Relaxed surfaces of Bi2O3 (Pccn)

Miller indices refer to the conventional cell with roughly a = 5.0 Å, b = 12.8 Å, c = 5.6 Å. A slab's termination, or an adsorbate's site, needn't be the most stable one. Unless it was free, the lattice is the bulk crystal's, which may come from another functional.

A (110) slab (24 Bi and 36 O atoms), relaxed in r2SCAN:
60
Lattice="5.6013 0 0 0 13.6807 0 0 0 27.1029" pbc="T T F"
O 4.782 2.335 7.32
Bi 1.014 3.419 7.278
O 0.819 9.175 7.32
Bi 4.587 10.259 7.278
Bi 3.848 6.28 8.375
Bi 1.753 13.121 8.375
O 1.887 1.926 8.458
O 3.714 8.767 8.458
O 2.769 4.412 8.711
O 0.007 4.535 8.733
O 2.832 11.253 8.711
O 5.594 11.375 8.733
Bi 3.843 2.509 9.149
Bi 1.759 9.35 9.149
O 3.652 0.104 9.212
O 1.949 6.944 9.212
O 4.699 6.43 10.295
O 0.902 13.27 10.295
Bi 1.05 5.499 10.402
Bi 4.552 12.339 10.402
Bi 1.032 1.412 11.97
Bi 4.569 8.252 11.97
O 4.688 0.428 12.061
O 0.913 7.268 12.061
Bi 3.826 4.318 13.142
Bi 1.776 11.158 13.142
O 3.716 6.802 13.216
O 1.885 13.642 13.216
O 2.752 2.463 13.551
O 5.55 2.463 13.551
O 0.051 9.304 13.551
O 2.85 9.304 13.551
O 1.885 4.965 13.887
O 3.716 11.806 13.887
Bi 3.826 0.609 13.961
Bi 1.776 7.449 13.961
O 4.688 4.499 15.042
O 0.913 11.339 15.042
Bi 1.032 3.515 15.132
Bi 4.569 10.355 15.132
Bi 4.552 6.268 16.701
Bi 1.05 13.108 16.701
O 0.902 5.337 16.808
O 4.699 12.178 16.808
O 3.652 4.823 17.891
O 1.949 11.663 17.891
Bi 3.843 2.417 17.954
Bi 1.759 9.258 17.954
O 0.007 0.392 18.37
O 2.769 0.514 18.392
O 5.594 7.232 18.37
O 2.832 7.355 18.392
O 1.887 3 18.645
O 3.714 9.841 18.645
Bi 1.753 5.487 18.727
Bi 3.848 12.327 18.727
Bi 1.014 1.508 19.824
O 4.782 2.592 19.783
Bi 4.587 8.348 19.824
O 0.819 9.432 19.783

A (011) slab (24 Bi and 36 O atoms), relaxed in r2SCAN with the first 22 atoms held:
60
Lattice="5.1167 0 0 0 13.8692 0 0 0 29.2579" pbc="T T F"
Bi 2.772 3.927 11.78
Bi 2.345 7.68 12.354
O 3.201 13.78 12.622
Bi 4.903 1.052 13.049
O 3.201 5.511 13.21
O 1.279 9.814 13.297
O 3.838 2.924 13.399
O 0.643 7.227 13.485
Bi 2.345 11.686 13.647
O 0.643 12.827 14.074
Bi 4.903 5.058 14.342
Bi 0.213 8.811 14.916
O 4.474 1.042 15.184
Bi 2.772 2.183 15.611
O 4.474 6.643 15.773
O 1.279 10.945 15.859
O 3.838 4.055 15.961
O 1.916 8.358 16.047
Bi 0.213 12.817 16.209
O 1.916 0.089 16.636
Bi 2.772 6.189 16.904
Bi 2.345 9.942 17.478
Bi 1.989 4.983 7.303
O 5.109 4.921 7.954
Bi 4.383 12.426 8.062
O 3.56 0.495 8.35
O 2.488 11.564 8.363
O 1.945 6.684 8.45
Bi 1.975 9.5 8.516
O 2.449 3.479 8.68
O 0.031 10.206 8.912
Bi 4.367 2.617 8.952
Bi 0.086 6.269 9.716
O 4.474 12.599 10.183
Bi 2.649 13.774 10.491
O 4.504 4.373 10.604
O 1.744 9.081 10.577
O 3.756 1.808 10.819
O 1.673 6.089 11.124
Bi 0.128 10.584 11.142
O 1.777 11.785 11.56
O 3.34 2.084 17.698
Bi 4.988 3.285 18.116
O 3.444 7.781 18.134
O 1.361 12.061 18.439
O 3.373 4.789 18.681
O 0.612 9.496 18.654
Bi 2.467 0.095 18.766
O 0.643 1.27 19.075
Bi 5.031 7.6 19.542
O 5.085 3.663 20.346
Bi 0.75 11.253 20.305
O 2.668 10.39 20.578
Bi 3.141 4.369 20.742
O 3.172 7.185 20.808
O 2.628 2.305 20.895
O 1.557 13.374 20.907
Bi 0.734 1.444 21.196
O 0.008 8.948 21.304
Bi 3.128 8.887 21.955

A (011) slab (32 Bi and 48 O atoms), relaxed in r2SCAN with the first 22 atoms held:
80
Lattice="5.1167 0 0 0 13.8692 0 0 0 34.3821" pbc="T T F"
Bi 4.903 5.058 14.342
Bi 0.213 8.811 14.916
O 4.474 1.042 15.184
Bi 2.772 2.183 15.611
O 4.474 6.643 15.773
O 1.279 10.945 15.859
O 3.838 4.055 15.961
O 1.916 8.358 16.047
Bi 0.213 12.817 16.209
O 1.916 0.089 16.636
Bi 2.772 6.189 16.904
Bi 2.345 9.942 17.478
O 3.201 2.173 17.746
Bi 4.903 3.314 18.173
O 3.201 7.774 18.335
O 1.279 12.076 18.421
O 3.838 5.186 18.523
O 0.643 9.489 18.61
Bi 2.345 0.079 18.771
O 0.643 1.22 19.198
Bi 4.903 7.32 19.466
Bi 0.213 11.073 20.041
Bi 2.035 4.876 7.253
O 0.023 4.843 7.865
Bi 4.399 12.36 8.081
O 3.552 0.449 8.33
O 2.483 11.536 8.355
O 2.025 6.537 8.452
Bi 1.979 9.479 8.481
O 2.474 3.368 8.631
Bi 4.384 2.49 8.883
O 0.029 10.164 8.874
Bi 0.108 6.201 9.616
O 4.45 12.558 10.198
O 4.53 4.334 10.527
O 1.803 9.068 10.532
Bi 2.638 13.717 10.496
O 3.775 1.768 10.79
O 1.62 6 11.124
Bi 0.18 10.47 11.157
O 1.754 11.779 11.565
Bi 2.818 3.856 11.673
Bi 2.376 7.486 12.37
O 3.152 13.79 12.658
Bi 4.88 1.017 13.041
O 3.221 5.519 13.18
O 1.249 9.801 13.264
O 3.864 2.934 13.358
O 0.641 7.229 13.516
Bi 2.319 11.687 13.645
O 0.623 12.824 14.093
O 4.494 3.308 20.289
Bi 2.798 4.444 20.737
O 4.475 8.902 20.866
O 1.253 13.197 21.024
O 3.868 6.33 21.118
O 1.896 10.613 21.202
Bi 0.237 1.245 21.341
O 1.965 2.341 21.724
Bi 2.74 8.646 22.012
Bi 2.299 12.276 22.709
O 3.363 4.353 22.818
Bi 4.937 5.662 23.225
O 3.497 10.131 23.258
O 1.342 0.494 23.593
O 3.314 7.064 23.85
Bi 2.479 2.414 23.886
O 0.587 11.797 23.855
O 0.667 3.573 24.184
Bi 5.009 9.931 24.766
O 5.088 5.968 25.508
Bi 0.733 13.642 25.499
O 2.643 12.764 25.752
Bi 3.137 6.652 25.901
O 3.092 9.595 25.93
O 2.633 4.595 26.027
O 1.565 1.813 26.052
Bi 0.718 3.772 26.301
O 5.093 11.288 26.518
Bi 3.081 11.256 27.129

A (120) slab (24 Bi and 36 O atoms), relaxed in r2SCAN:
60
Lattice="5.6013 0 0 0 16.3004 0 0 0 28.4749" pbc="T T F"
O 0.967 12.955 7.351
Bi 4.681 13.854 7.564
O 3.782 12.214 8.461
O 4.791 3.305 9.246
Bi 1.868 12.721 9.195
O 2.8 14.613 9.349
O 0.001 14.653 9.285
Bi 1.741 0.236 9.419
Bi 1.018 4.355 9.528
O 1.897 2.566 10.186
O 3.655 0.609 10.366
Bi 3.849 2.922 11.041
Bi 4.538 15.186 11.128
O 2.772 4.865 11.193
O 0.892 9.866 11.202
O 0.013 4.976 11.258
O 0.863 16.176 11.285
Bi 3.856 6.753 11.383
Bi 4.634 10.876 11.48
O 3.762 9.106 12.197
O 1.962 7.161 12.376
Bi 1.801 9.48 13.019
Bi 1.059 5.447 13.131
O 4.658 0.165 13.223
O 2.879 11.423 13.171
O 0.04 11.535 13.209
O 4.706 6.376 13.273
Bi 1.012 1.099 13.4
Bi 1.799 13.305 13.373
O 1.89 15.667 14.146
O 3.712 13.722 14.329
Bi 4.589 11.989 15.075
Bi 3.803 16.084 15.101
O 0.895 6.712 15.202
O 5.561 1.553 15.266
O 2.722 1.665 15.304
Bi 4.543 7.641 15.344
O 0.944 12.923 15.252
Bi 3.801 3.609 15.455
O 3.64 5.927 16.099
O 1.839 3.982 16.278
Bi 0.967 2.212 16.995
Bi 1.746 6.335 17.092
O 5.589 8.112 17.216
O 4.738 13.213 17.189
O 4.709 3.222 17.273
O 2.829 8.223 17.282
Bi 1.064 14.203 17.347
Bi 1.752 10.166 17.434
O 1.947 12.479 18.109
O 3.704 10.522 18.289
Bi 4.583 8.733 18.947
Bi 3.86 12.852 19.056
O 2.801 14.776 19.126
O 0.81 9.783 19.228
O 5.6 14.735 19.19
Bi 3.733 0.367 19.28
O 1.819 0.875 20.014
Bi 0.92 15.535 20.911
O 4.634 0.134 21.124

A (100) slab (16 Bi and 24 O atoms), relaxed in r2SCAN:
40
Lattice="5.6013 0 0 0 12.6878 0 0 0 24.2664" pbc="T T F"
Bi 4.558 8.012 7.254
Bi 1.757 11.02 7.254
O 0.758 6.983 7.718
O 3.559 12.048 7.718
O 2.734 9.4 8.149
O 5.535 9.631 8.149
O 3.679 7.062 8.907
O 0.878 11.969 8.907
Bi 1.713 7.8 9.348
Bi 4.513 11.232 9.348
Bi 1.049 1.624 9.781
Bi 3.85 4.719 9.781
O 4.718 0.725 10.26
O 1.917 5.619 10.26
O 2.764 3.172 10.864
O 5.565 3.171 10.864
O 1.906 0.721 11.461
O 4.707 5.622 11.461
Bi 3.833 1.601 11.943
Bi 1.033 4.743 11.943
Bi 4.569 7.945 12.324
Bi 1.768 11.086 12.324
O 0.894 7.065 12.805
O 3.695 11.966 12.805
O 0.036 9.516 13.402
O 2.837 9.515 13.402
O 3.684 7.069 14.007
O 0.883 11.963 14.007
Bi 1.751 7.968 14.486
Bi 4.552 11.063 14.486
Bi 1.088 1.456 14.918
Bi 3.889 4.888 14.918
O 4.723 0.718 15.36
O 1.922 5.625 15.36
O 0.066 3.056 16.118
O 2.867 3.288 16.118
O 2.042 0.64 16.549
O 4.843 5.704 16.549
Bi 3.844 1.668 17.013
Bi 1.043 4.676 17.013

A (101) slab (24 Bi and 36 O atoms), relaxed in r2SCAN with the first 26 atoms held:
60
Lattice="7.5865 0 0 0 12.6878 0 0 0 25.9902" pbc="T T F"
Bi 4.06 1.6 11.008
O 1.474 5.615 10.95
O 2.547 3.172 11.069
O 6.422 9.516 11.144
Bi 4.909 7.944 11.205
O 7.496 11.959 11.262
Bi 0.828 7.944 11.52
O 4.4 5.615 11.899
O 6.637 7.073 12.202
Bi 2.623 4.743 12.581
O 3.541 0.729 12.839
Bi 6.128 4.743 12.897
O 4.615 3.172 12.958
O 0.904 9.516 13.033
Bi 6.977 11.087 13.094
O 1.977 7.073 13.151
Bi 2.896 11.087 13.409
O 6.468 0.729 13.788
O 1.119 11.959 14.091
Bi 4.691 1.6 14.47
O 5.609 5.615 14.728
Bi 0.61 1.6 14.786
O 6.683 3.172 14.847
O 2.972 9.516 14.921
Bi 1.458 7.944 14.982
O 4.045 11.959 15.04
Bi 6.165 1.642 7.412
O 4.544 0.324 7.495
Bi 4.381 7.86 7.777
O 5.277 3.355 8.2
O 0.245 5.671 8.162
O 4.419 9.789 8.503
Bi 3.295 11.759 8.59
O 2.748 7.223 8.817
Bi 2.104 5.103 8.99
O 7.012 0.683 9.064
O 0.444 3.208 9.171
Bi 6.476 4.681 9.365
O 5.585 7.2 9.367
Bi 6.478 11.069 9.607
O 2.383 0.701 9.951
O 4.609 11.855 10.227
Bi 0.621 1.649 10.62
Bi 4.897 7.993 15.37
O 0.909 5.511 15.763
O 3.136 7.045 16.039
Bi 6.627 4.725 16.383
O 7.521 0.857 16.623
Bi 6.629 11.025 16.625
O 5.075 9.552 16.819
O 6.093 7.027 16.926
Bi 3.415 11.446 17
O 2.77 0.879 17.173
Bi 2.224 5.415 17.401
O 1.099 3.445 17.488
O 0.241 9.699 17.791
O 5.274 12.014 17.828
Bi 1.138 1.516 18.213
O 0.974 6.668 18.496
Bi 6.94 7.986 18.578

A (331) slab (56 Bi and 84 O atoms), relaxed in r2SCAN:
140
Lattice="13.6807 0 0 -1.9137 17.4612 0 0 0 27.1818" pbc="T T F"
O 0.548 17.067 7.526
Bi 1.639 15.267 7.771
Bi 8.023 17.243 7.889
O 7.472 15.283 8.211
O 10.014 17.025 8.419
Bi 5.435 1.23 8.455
O 3.024 16.658 8.707
Bi 8.301 12.021 8.808
O 0.457 11.807 8.898
O 0.482 1.577 9.042
Bi 11.237 14.958 9.012
O 3.648 2.002 9.062
O 0.102 14.852 9.14
Bi 1.558 10.034 9.326
O 7.336 10.191 9.252
Bi 2.198 0.471 9.396
O 2.569 14.135 9.61
Bi 4.43 12.963 9.713
O 9.487 0.091 9.864
O 9.461 14.18 9.929
O 6.923 12.975 10.028
O 5.131 15.012 10.085
Bi 12.59 0.811 10.18
O 6.18 0.823 10.341
O 0.47 6.417 10.316
Bi 8.358 6.566 10.33
O 9.574 11.418 10.346
Bi 7.436 15.113 10.311
Bi 0.615 13.207 10.403
O 11.969 13.42 10.449
Bi 11.258 9.605 10.541
O 2.689 11.396 10.455
O 11.567 16.39 10.524
O 0.063 9.502 10.688
Bi 1.539 4.617 10.756
O 7.272 4.808 10.909
Bi 3.686 16.245 10.92
Bi 4.408 7.622 11.109
O 9.375 8.674 11.145
O 6.882 7.766 11.199
O 2.539 8.737 11.163
Bi 7.492 9.83 11.287
O 5.072 9.681 11.442
Bi 8.262 1.315 11.658
O 4.493 12.697 11.795
Bi 10.443 12.862 11.753
O 2.687 5.993 11.879
Bi 0.632 7.781 11.853
O 11.909 8.009 11.891
O 0.386 1.021 12.02
O 9.454 6.066 12.023
O 0.032 4.128 12.135
Bi 11.232 4.331 12.075
O 11.383 10.915 12.174
O 5.391 16.846 12.276
Bi 3.594 10.807 12.373
Bi -0.446 16.615 12.598
O 2.512 3.334 12.709
Bi 4.432 2.231 12.789
O 9.368 3.379 12.765
Bi 7.425 4.469 12.947
O 6.83 2.394 12.979
O 5.018 4.279 13.016
O 4.535 7.335 13.192
O 9.44 0.61 13.349
O 11.869 2.673 13.334
Bi 10.461 7.55 13.307
Bi 6.307 13.234 13.364
Bi 0.634 2.512 13.477
O 12.143 13.115 13.477
O 11.391 5.636 13.705
Bi 9.22 16.239 13.705
O 2.327 0.68 13.832
Bi 3.546 5.517 13.818
O 11.665 16.078 13.847
Bi -0.607 11.201 13.875
O 5.318 11.416 13.99
Bi 2.428 14.282 14.235
O 4.835 14.472 14.166
O 3.023 16.357 14.203
O 0.486 15.372 14.417
Bi 5.421 16.519 14.393
O 7.342 15.417 14.473
Bi 10.299 2.136 14.583
Bi 6.26 7.943 14.809
O 4.462 1.905 14.906
O 12.151 7.835 15.008
O 9.821 14.623 15.047
Bi -1.379 14.42 15.107
O 11.381 0.268 15.162
O 0.399 12.685 15.158
O 11.625 10.742 15.291
Bi 9.221 10.97 15.329
O 7.166 12.757 15.302
Bi -0.589 5.889 15.429
O 5.36 6.054 15.387
Bi 1.591 17.436 15.524
O 4.782 9.07 15.74
Bi 2.362 8.921 15.895
O 7.315 10.014 16.019
O 0.478 10.077 16.036
O 2.971 10.985 15.983
Bi 5.445 11.129 16.073
Bi 6.167 2.505 16.262
O 2.581 13.943 16.273
Bi 8.314 14.134 16.425
O 9.791 9.249 16.494
Bi 12.276 9.146 16.641
O 11.967 2.361 16.657
O 11.565 5.331 16.733
O 7.164 7.355 16.727
O 5.587 0.467 16.841
Bi 9.238 5.544 16.779
O 0.279 7.333 16.835
Bi 2.417 3.638 16.871
Bi 1.495 12.184 16.851
O 9.383 12.334 16.866
Bi 12.858 0.478 17.002
O 4.722 3.739 17.097
O 2.93 5.776 17.154
O 2.28 1.198 17.317
O 0.393 4.57 17.253
Bi 5.424 5.788 17.469
O 7.284 4.616 17.572
Bi 9.569 0.819 17.786
O 2.517 8.56 17.93
Bi 8.296 8.717 17.856
O 9.751 3.898 18.042
O 6.205 16.749 18.12
O 9.372 17.174 18.14
Bi 12.297 3.792 18.17
O 9.397 6.944 18.284
Bi 1.552 6.73 18.374
O 6.83 2.093 18.474
Bi 6.332 0.06 18.726
O -0.161 1.725 18.763
O 2.382 3.467 18.971
Bi 1.83 1.508 19.293
Bi 8.214 3.483 19.411
O 9.306 1.684 19.656

A (010) slab (8 Bi and 12 O atoms), relaxed in r2SCAN:
20
Lattice="5.1167 0 0 0 5.6013 0 0 0 25.6898" pbc="T T F"
O 1.979 1.706 7.238
O 0.579 4.507 7.238
Bi 0.278 0.828 8.034
Bi 2.281 3.629 8.034
O 1.35 2.746 9.714
O 1.209 5.547 9.714
Bi 2.351 1.016 11.248
Bi 0.208 3.817 11.248
O 0.676 1.887 12.14
O 1.882 4.688 12.14
O 3.235 0.913 13.55
O 4.44 3.714 13.55
Bi 4.909 1.784 14.442
Bi 2.766 4.585 14.442
O 3.908 0.054 15.976
O 3.767 2.855 15.976
Bi 2.836 1.972 17.656
Bi 4.839 4.773 17.656
O 4.537 1.094 18.451
O 3.138 3.895 18.451

A (321) slab (56 Bi and 84 O atoms), relaxed in r2SCAN:
140
Lattice="14.783 0 0 6.6448 15.5668 0 0 0 28.0645" pbc="T T F"
Bi 3.94 0.99 7.895
O 1.456 1.108 7.868
O 10.59 4.407 8.16
O 6 0.679 8.425
O 4.151 3.008 8.386
O 9.078 1.648 8.578
Bi 7.12 2.385 8.582
Bi 14.688 2.646 8.564
Bi 9.009 5.718 8.79
Bi 16.232 6.471 8.763
O 16.125 3.99 9.241
Bi 7.94 15.257 9.424
Bi 10.51 2.855 9.491
O 16.556 8.441 9.493
O 3.272 0.34 9.834
O 3.184 5.852 9.777
O 10.198 6.962 9.939
O 8.685 9.565 9.862
O 13.281 3.654 9.978
Bi 3.369 3.772 10.144
O 14.891 1.259 10.194
Bi 5.451 6.938 10.194
O 8.985 4.171 10.291
O 14.836 6.396 10.297
Bi 12.602 7.539 10.29
Bi 6.972 10.742 10.262
O 5.499 4.761 10.42
Bi 14.14 11.412 10.443
O 7.557 6.508 10.498
O 6.969 2.272 10.686
O 14.467 13.379 11.148
O 6.382 8.982 11.245
O 13.907 9.022 11.193
Bi 8.986 8.11 11.288
Bi 14.194 4.619 11.523
Bi 16.068 8.648 11.489
O 15.872 10.792 11.458
O 6.683 14.441 11.462
O 11.252 8.718 11.567
Bi 7.058 4.111 11.692
O 8.077 11.728 11.748
Bi 18.113 11.853 11.716
Bi 13.129 0.2 11.752
O 12.687 6.117 11.833
O 18.212 9.689 11.902
Bi 10.455 12.514 11.942
Bi 5.4 0.727 11.961
O 12.738 11.428 12.001
O 5.463 11.473 12.022
O 4.897 7.026 12.211
O 5.514 2.841 12.788
O 19.159 13.938 12.767
O 11.789 13.977 12.847
O 12.583 3.735 12.976
Bi 5.058 9.022 13.006
Bi 6.803 12.981 12.951
O 7.131 0.192 13.088
Bi 13.971 13.603 13.13
Bi 9.364 1.204 13.239
Bi 12.205 9.655 13.158
O 9.127 13.693 13.198
Bi 10.918 5.122 13.305
O 14.113 1.094 13.355
O 16.146 14.62 13.423
Bi 1.674 1.837 13.525
O 10.594 11.07 13.476
O 11.487 0.83 13.59
Bi 3.231 5.722 13.586
O 4.039 0.858 13.673
O 17.635 11.983 13.752
O 3.441 7.765 14.313
O 10.393 3.323 14.392
Bi 12.757 2.344 14.54
O 2.944 3.351 14.475
Bi 17.845 14.026 14.478
O 4.93 5.128 14.641
O 10.482 8.678 14.589
O 15.102 3.087 14.71
Bi 5.068 2.977 14.826
Bi 10.158 14.625 14.76
Bi 7.105 6.144 14.934
O 11.949 6.054 14.866
Bi 8.871 10.093 14.906
O 7.301 3.989 14.977
O 1.849 0.446 15.088
Bi 14.274 6.767 15.113
Bi 16.018 10.725 15.058
O 9.287 5.771 15.218
O 8.918 1.34 15.277
O 16.7 5.809 15.298
O 16.18 12.722 15.853
O 15.613 8.275 16.043
Bi 9.032 3.454 16.103
Bi 10.621 7.234 16.122
O 8.338 8.319 16.064
O 17.647 10.059 16.163
O 8.389 13.63 16.231
Bi 16.086 3.981 16.313
Bi 17.747 7.895 16.348
O 13 8.02 16.316
Bi 7.374 0.07 16.373
O 9.824 11.03 16.497
Bi 6.882 15.129 16.542
O 14.393 5.307 16.602
O 5.204 8.956 16.607
Bi 5.008 11.1 16.576
O 14.694 10.766 16.819
Bi 12.09 11.638 16.776
O 6.609 6.369 16.916
O 7.17 10.726 16.871
O 7.462 1.909 17.379
Bi 6.936 8.335 17.621
O 13.52 13.24 17.567
O 15.577 14.987 17.644
O 5.447 0.01 17.774
Bi 14.104 9.006 17.803
Bi 8.474 12.209 17.774
O 6.241 13.352 17.767
Bi 11.062 0.409 17.921
O 14.324 2.922 17.871
Bi 15.626 12.81 17.87
O 1.151 0.527 18.087
O 10.878 12.786 18.126
O 11.16 3.841 18.23
O 12.391 10.183 18.202
O 17.893 13.896 18.288
Bi 3.922 1.326 18.574
Bi 13.137 4.49 18.641
O 19.304 11.307 18.571
O 13.089 0.191 18.824
Bi 19.627 13.277 19.302
Bi 12.067 14.03 19.275
Bi 14.526 1.535 19.501
Bi 7.312 1.796 19.483
O 5.354 2.533 19.487
O 8.431 3.502 19.64
O 10.28 1.173 19.678
O 10.487 15.341 19.904
O 12.975 3.073 20.196
Bi 10.491 3.191 20.169

A (021) slab (24 Bi and 36 O atoms), relaxed in r2SCAN with the first 22 atoms held:
60
Lattice="5.1167 0 0 0 16.9257 0 0 0 27.3138" pbc="T T F"
O 0.643 6.541 11.429
O 3.201 4.823 11.686
Bi 0.213 8.484 12.313
Bi 0.213 12.694 12.332
O 1.916 13.911 12.394
O 3.838 2.414 12.649
O 1.279 10.804 12.566
O 3.201 16.233 12.82
Bi 4.903 0.524 12.882
Bi 4.903 4.734 12.901
O 1.916 8.395 13.528
O 4.474 6.677 13.785
Bi 2.345 10.338 14.412
Bi 2.345 14.548 14.432
O 0.643 15.765 14.493
O 3.838 4.268 14.748
O 1.279 12.658 14.665
O 4.474 1.161 14.92
Bi 2.772 2.378 14.982
Bi 2.772 6.588 15.001
O 0.643 10.249 15.628
O 3.201 8.531 15.885
O 0.003 2.052 7.676
O 1.958 10.291 8.149
O 4.222 15.789 8.206
Bi 0.164 4.065 8.265
O 1.109 7.039 8.344
Bi 0.379 8.958 8.445
Bi 4.808 13.719 8.726
Bi 0.302 0.394 8.92
O 2.102 4.529 9.105
O 2.853 13.179 9.18
Bi 2.38 11.159 10.034
Bi 2.291 6.476 10.093
O 4.897 3.352 10.157
O 0.471 12.039 10.266
O 1.157 9.033 10.394
O 3.976 0.58 10.461
O 4.774 14.607 10.718
Bi 2.947 2.875 10.754
Bi 2.858 15.49 10.801
Bi 0.3 16.508 16.512
O 2.216 0.465 16.596
Bi 0.389 12.197 16.56
O 3.715 6.039 16.919
O 1.417 14.492 16.852
O 3.029 3.033 17.048
Bi 4.85 8.596 17.22
O 2.339 11.72 17.157
Bi 4.939 3.913 17.279
O 0.295 1.894 18.134
O 4.661 10.543 18.208
Bi 2.86 14.678 18.394
Bi 2.249 1.353 18.588
Bi 2.938 6.114 18.869
O 3.668 8.033 18.969
Bi 2.722 11.007 19.049
O 1.663 16.209 19.108
O 4.517 4.781 19.165
O 2.561 13.02 19.638
